Relaxed surfaces of BC18O2F15 (P-1)

Miller indices refer to the conventional cell with roughly a = 6.1 Å, b = 10.6 Å, c = 14.7 Å, alpha = 83.7°, beta = 84.4°, gamma = 79.8°. A slab's termination, or an adsorbate's site, needn't be the most stable one. Unless it was free, the lattice is the bulk crystal's, which may come from another functional.

A (100) slab (4 B, 72 C, 60 F and 8 O atoms), relaxed in r2SCAN+rVV10:
144
Lattice="10.5651 0 0 1.4857 14.2524 0 0 0 27.5061" pbc="T T F"
F 11.208 12.341 6.498
F 3.127 12.157 7.581
C 11.369 11.808 7.703
F 9.059 11.401 7.872
C 2.074 11.719 8.258
F 7.72 0.041 8.42
C 10.275 11.34 8.412
F 10.193 5.895 8.474
F 7.903 4.573 8.938
F 5.829 1.847 9.123
F 7.217 8.746 9.082
F 6.038 12.223 9.111
C 7.935 0.863 9.443
F 4.951 7.403 9.543
C 2.232 11.181 9.527
C 9.496 6.144 9.576
F 3.988 13.946 9.601
C 10.423 10.784 9.679
C 6.968 1.787 9.807
C 8.321 5.464 9.845
F 11.55 14.179 9.783
C 9.129 0.796 10.147
F 3.445 11.112 10.08
C 6.111 13.067 10.138
F 11.089 7.729 10.249
C 6.522 9.04 10.184
C 1.131 10.715 10.23
O 9.362 10.204 10.308
F 2.896 5.374 10.36
C 5.351 8.332 10.404
C 5.066 13.951 10.376
C 9.951 7.092 10.482
B 8.239 10.881 10.687
O 8.304 12.249 10.721
C 7.171 2.65 10.879
C 7.564 5.691 10.992
C 6.968 10.044 11.042
C 7.242 13.068 10.95
C 9.343 1.644 11.224
O 6.173 3.505 11.229
C 3.669 0.604 11.423
F 0.623 4.378 11.445
B 6.292 4.865 11.355
F 1.311 10.193 11.443
C 4.593 8.61 11.533
C 8.364 2.557 11.589
C 2.917 4.899 11.601
C 9.217 7.37 11.626
F 2.668 1.443 11.664
O 5.209 5.541 11.839
F 3.467 7.952 11.759
F 10.481 1.579 11.906
C 8.039 6.679 11.856
C 7.318 13.991 11.988
F 1.942 12.964 12.075
C 4.796 0.624 12.229
C 1.754 4.384 12.153
C 6.179 10.287 12.162
C 4.096 4.931 12.338
C 5.01 9.592 12.42
F 9.638 8.294 12.484
F 8.576 3.352 12.635
F 8.403 14.032 12.755
F 7.361 6.981 12.966
F 6.553 11.216 13.049
F 4.878 1.484 13.243
F 10.232 11.94 13.153
C 1.945 12.491 13.32
C 1.762 3.89 13.448
F 4.278 9.863 13.5
F 4.236 12.968 13.508
C 4.091 4.428 13.633
C 11.353 11.968 13.873
F 0.643 3.428 13.998
F 11.166 6.533 14.006
C 3.117 12.505 14.058
C 2.934 3.905 14.186
F 9.079 0.66 14.264
F 5.212 4.456 14.353
F 8.89 5.18 14.457
F 8.083 9.415 14.54
F 7.04 2.363 14.751
F 6.867 13.044 14.871
F 5.806 8.102 15.022
C 10.434 6.804 15.086
C 11.347 11.465 15.168
C 9.162 1.52 15.277
C 9.265 6.109 15.344
F 2.937 3.432 15.431
C 3.125 12.012 15.353
C 8.126 2.405 15.518
F 3.477 0.565 15.6
F 1.412 8.444 15.747
C 7.405 9.717 15.65
O 10.234 10.855 15.667
F 0.725 0.7 15.842
C 6.227 9.026 15.88
C 1.962 11.497 15.905
C 7.08 13.839 15.917
C 10.85 7.786 15.973
C 10.289 1.539 16.083
F 3.567 6.203 16.063
F 4.255 12.017 16.061
B 9.152 11.531 16.151
C 4.614 0.5 16.282
O 9.271 12.89 16.277
C 8.475 6.352 16.464
C 7.879 10.705 16.514
C 8.201 3.328 16.556
C 8.273 13.746 16.627
O 7.139 4.147 16.785
B 7.205 5.515 16.819
C 5.492 9.304 17.025
C 10.377 2.445 17.13
C 10.092 8.064 17.102
F 1.982 11.022 17.146
O 6.081 6.191 17.198
C 3.747 5.681 17.276
C 8.921 7.356 17.322
F 4.355 8.667 17.257
C 4.829 1.347 17.359
C 9.332 3.329 17.368
F 1.434 5.284 17.426
C 6.989 0.357 17.699
F 3.894 2.217 17.723
C 7.123 10.932 17.661
C 5.021 5.612 17.827
F 0.89 2.45 17.905
C 5.947 10.252 17.93
C 2.647 5.215 17.979
F 10.492 8.993 17.963
C 6.023 1.28 18.063
F 8.128 0.296 18.383
F 9.405 4.173 18.395
F 8.227 7.65 18.424
F 7.541 11.823 18.568
F 5.25 10.501 19.032
F 6.238 2.103 19.086
C 5.169 5.056 19.094
C 2.804 4.677 19.248
F 6.384 4.994 19.634
C 4.074 4.588 19.803
F 1.751 4.239 19.925
F 4.236 4.055 21.008

A (110) slab (4 B, 72 C, 60 F and 8 O atoms), relaxed in r2SCAN+rVV10:
144
Lattice="11.0077 0 0 0.3482 14.3254 0 0 0 24.4473" pbc="T T F"
F 0.56 0.088 6.234
F 8.794 4.272 6.809
F 2.957 12.851 7.091
F 0.144 5.549 7.232
F 1.835 7.857 7.38
C 0.992 0.188 7.483
F 3.394 2.707 7.453
F 6.078 12.348 7.607
F 8.525 13.556 7.602
F 10.395 1.844 7.941
F 3.943 9.418 7.894
C 2.38 13.711 7.931
F 5.413 0.985 8.03
C 9.203 4.526 8.045
C 1.712 8.869 8.231
C 10.404 5.181 8.267
C 0.404 1.095 8.353
F 4.799 5.358 8.37
C 2.793 9.687 8.516
F 10.454 8.347 8.597
C 3.855 2.62 8.697
C 6.81 12.381 8.718
C 8.053 12.994 8.71
F 7.288 3.477 8.925
F 6.944 6.851 8.932
C 0.495 9.114 8.852
C 4.883 1.739 8.989
C 8.441 4.113 9.127
C 2.834 13.794 9.243
C 4.685 6.287 9.324
O 2.256 4.235 9.412
C 2.709 10.767 9.393
C 10.845 5.446 9.558
C 5.803 7.061 9.583
B 3.938 11.692 9.644
C 0.854 1.194 9.662
C 3.302 3.415 9.695
B 2.218 5.573 9.716
C 0.376 10.171 9.745
O 3.896 13.06 9.672
O 0.984 6.158 9.767
O 5.144 11.093 9.857
C 6.316 11.787 9.875
C 8.81 13.02 9.871
F 10.019 13.578 9.859
C 3.469 6.469 9.984
C 1.473 10.975 9.998
C 1.888 0.384 10.101
C 5.381 1.656 10.282
F 10.219 10.398 10.35
C 8.876 4.356 10.42
F 6.401 0.847 10.543
F 0.28 2.054 10.499
C 5.725 8.079 10.523
C 10.069 5.03 10.632
F 6.791 8.825 10.768
C 3.43 7.52 10.903
F 1.323 11.967 10.88
C 3.784 3.291 10.992
C 7.082 11.829 11.031
C 8.318 12.451 11.034
C 4.528 8.318 11.184
C 4.833 2.435 11.289
F 2.32 0.493 11.354
F 8.144 3.932 11.45
F 2.303 7.8 11.561
F 8.897 1.145 11.919
F 10.484 5.262 11.877
F 3.214 4.002 11.964
F 4.433 9.307 12.067
F 6.639 11.265 12.153
F 9.038 12.475 12.153
F 5.514 5.352 12.294
F 7.913 6.563 12.294
F 10.119 8.52 12.381
F 5.307 2.358 12.528
F 11.338 13.826 12.483
F 4.067 12.565 12.57
F 1.241 10.028 12.887
F 6.407 13.896 12.997
F 0.876 3.01 13.093
C 9.37 1.068 13.158
C 10.024 9.51 13.263
C 6.234 5.377 13.414
C 7.47 5.998 13.416
C 10.42 0.211 13.455
C 11.121 10.308 13.544
F 2.221 5.861 13.567
F 7.761 9.003 13.679
C 4.483 12.798 13.815
F 2.916 1.448 13.948
F 7.802 2.655 13.904
C 8.826 9.749 13.924
C 5.676 13.472 14.028
F 4.333 7.43 14.097
C 8.823 1.847 14.165
C 1.307 3.118 14.346
C 2.071 6.853 14.449
C 11.083 11.358 14.463
F 4.533 4.25 14.588
C 5.741 4.808 14.576
C 8.236 6.041 14.572
O 9.407 6.735 14.591
C 3.168 7.657 14.703
O 2.56 11.67 14.68
B 1.326 12.255 14.731
C 10.902 0.088 14.753
C 2.342 2.308 14.786
O 10.656 4.767 14.775
B 10.613 6.135 14.803
C 8.749 10.767 14.864
C 3.707 12.382 14.889
O 1.288 13.593 15.036
C 0.835 7.06 15.054
C 9.867 11.541 15.123
C 0.71 4.034 15.204
C 6.111 13.715 15.32
F 6.915 0.025 15.523
C 9.321 1.764 15.458
F 7.607 10.977 15.515
C 3.049 8.713 15.595
C 6.499 4.834 15.737
C 7.742 5.447 15.729
C 10.349 0.883 15.751
C 0.751 8.141 15.931
F 4.097 9.481 15.851
C 2.792 2.408 16.094
F 9.752 12.47 16.077
C 1.832 8.959 16.216
C 4.148 12.647 16.18
F 8.79 2.518 16.417
C 5.349 13.302 16.402
F 3.808 1.658 16.506
C 1.164 4.117 16.517
F 10.609 8.41 16.553
F 6.027 4.272 16.846
F 8.474 5.48 16.84
F 10.81 0.795 16.994
C 2.204 3.314 16.964
F 1.709 9.971 17.067
F 3.4 12.279 17.216
F 0.587 4.977 17.356
F 5.757 13.556 17.638
F 2.636 3.415 18.214
